Nb3Cr8Zn (P3m1)

This crystal was built from Nb3Mn8Zn (P3m1; itself a constructed crystal) by replacing Mn by Cr.

Method
We optimised the atoms and lattice with plane-wave PBEsol in our DFT code, keeping the symmetry. For comparison we relaxed it with the hybrid HSE06 (our DFT code) and the machine-learned potential PET-OMat-S.

Computing times, on virtual CPUs of a shared AMD EPYC server
Method | k-points | One run
PBEsol (our DFT code) | 8×8×4 | 47 s on 1 CPU
r2SCAN (GPAW) | 8×8×4 | not given
SCAN+rVV10 (VASP) | 8×8×4 | not given
HSE06 (our DFT code) | 8×8×4 | 84 s on 8 CPUs
HISS (our DFT code) | 8×8×4 | 87 s on 8 CPUs
PET-OMat-S | n/a | under 1 s on 1 CPU
PBEsol+DMFT (w2dynamics) | 8×8×4 | not given
One run is the wall time to compute the 12-atom cell from scratch, at fixed geometry with those k-points, plus any analysis of its bands, orbitals and charges, which differs between methods. DMFT's k-points and times are for primitive cells, which can have fewer atoms, and one run covers its bands and all the iterations of its loop.

The properties listed below are for a state with no moment on Cr. HSE06 tends to make a metal's bands too wide and its moments too large, so a GGA is often nearer to measurement. The density of states is a broadened average over interpolated bands, and can be 20% or more from the value at the Fermi level itself.

Properties
Method | Formation energy (eV/atom) | Volume per atom (Å³) | Bulk modulus (GPa) | Density of states within 0.4 eV of E_F (states/eV per atom)
PBEsol | 0.048 | 13.19 | n/a | 0.95
HSE06 | n/a | 13.23 | n/a | 0.57
PET-OMat-S | 0.038 | 13.66 | 199 | n/a

It has no band gap in PBEsol, and the states at the Fermi level are mainly Cr d. It has none in HSE06 or HISS either. Dynamical mean-field theory (PBEsol+DMFT in w2dynamics; U = 4.5 eV and J = 0.7 eV on Cr d; U = 3 eV and J = 0.48 eV on Nb d) describes the paramagnet at 600 K. Such results depend on U and J. The paramagnet is a Fermi liquid. It has a mass enhancement of 1.2 and no large unscreened d moment.

Stability
At 0 K, PET-OMat-S finds no imaginary vibration in a supercell of 48 atoms. In PBEsol it is unstable against its elements.

Structure
{"space_group": "P3m1 (No. 156)", "abc_angstrom": [4.827, 4.827, 7.841], "angles": [90, 90, 120], "sites": [["Cr", "1c", 0.6667, 0.3333, 0.4466], ["Cr", "1c", 0.6667, 0.3333, 0.9444], ["Cr", "3d", 0.0068, 0.5034, 0.1909], ["Cr", "3d", 0.3291, 0.1645, 0.6958], ["Zn", "1b", 0.3333, 0.6667, 0.8776], ["Nb", "1a", 0, 0, 0.9989], ["Nb", "1a", 0, 0, 0.382], ["Nb", "1b", 0.3333, 0.6667, 0.5041]]}